Relaxed point defects in Zr16Hf3NbN40Zn19 (Cm)

Each is one defect in a periodic cell, named by the atoms that it adds and removes. Nearby atoms may have rearranged, and its site needn't be the most stable one. Unless it was free, the lattice is the bulk crystal's, which may come from another functional.

One interstitial H atom (HHf3N40NbZn19Zr16), relaxed in r2SCAN with the lattice free:
80
Lattice="-5.9812 -8.1596 0.0045 -5.9812 8.1596 0.0045 5.362 0 -9.9933" pbc="T T T"
N 0.265 -4.907 -9.55
N 0.265 4.898 -9.55
N 0.202 -1.537 -9.519
N -5.72 -0.004 -9.543
N 0.202 1.529 -9.519
Zr -1.084 -6.5 -9.17
Zr -1.024 -3.224 -9.151
Zr -1.024 3.215 -9.151
Zr -1.084 6.491 -9.17
H -4.81 -0.004 -9.072
Nb -1.228 -0.004 -9.125
N -2.706 -4.9 -8.987
N -2.599 -1.636 -9.022
N 3.282 -0.004 -8.991
N -2.599 1.627 -9.022
N -2.706 4.892 -8.987
Zn -4.007 -3.251 -8.666
Zn -4.007 3.242 -8.666
Zn 1.927 -1.619 -8.639
Zn 1.927 1.611 -8.639
N -1.097 -0.004 -7.17
N -1.109 -6.542 -7.047
N -1.109 -3.246 -7.04
N -1.109 3.238 -7.04
N -1.109 6.533 -7.047
Zr -2.39 -4.883 -6.673
Zr -2.53 -1.622 -6.726
Hf 3.551 -0.004 -6.699
Zr -2.53 1.614 -6.726
Zr -2.39 4.875 -6.673
N -4.056 -3.25 -6.508
N 1.926 -1.623 -6.509
N 1.926 1.614 -6.509
N -4.056 3.242 -6.508
N -4.029 -0.004 -6.367
Zn 0.579 -0.004 -6.153
Zn 0.6 -3.27 -6.145
Zn -5.392 -1.587 -6.125
Zn -5.392 1.578 -6.125
Zn 0.6 3.262 -6.145
N -2.431 -1.659 -4.569
N -8.41 -0.004 -4.578
N -2.431 1.65 -4.569
N -2.448 -4.879 -4.549
N -2.448 4.87 -4.549
Zr -3.734 -6.523 -4.192
Hf -3.766 -3.255 -4.172
Zr -3.684 -0.004 -4.163
Hf -3.766 3.246 -4.172
Zr -3.734 6.515 -4.192
N -5.377 -4.883 -4.007
N -5.384 -1.652 -3.982
N 0.581 -0.004 -4.016
N -5.384 1.643 -3.982
N -5.377 4.875 -4.007
Zn -0.734 -1.664 -3.658
Zn -6.703 -0.004 -3.663
Zn -0.734 1.655 -3.658
Zn -6.723 -3.262 -3.632
Zn -6.723 3.254 -3.632
N -3.776 -6.537 -2.067
N -3.769 -3.254 -2.065
N -3.769 3.245 -2.065
N -3.776 6.529 -2.067
N -3.779 -0.004 -2.013
Zr -5.079 -4.89 -1.677
Zr -5.099 -1.614 -1.67
Zr 0.883 -0.004 -1.732
Zr -5.099 1.605 -1.67
Zr -5.079 4.882 -1.677
N -6.717 -3.27 -1.489
N -0.741 -1.635 -1.496
N -6.741 -0.004 -1.512
N -0.741 1.627 -1.496
N -6.717 3.261 -1.489
Zn -2.068 -3.283 -1.144
Zn -8.059 -1.621 -1.143
Zn -2.067 -0.004 -1.135
Zn -8.059 1.612 -1.143
Zn -2.068 3.274 -1.144
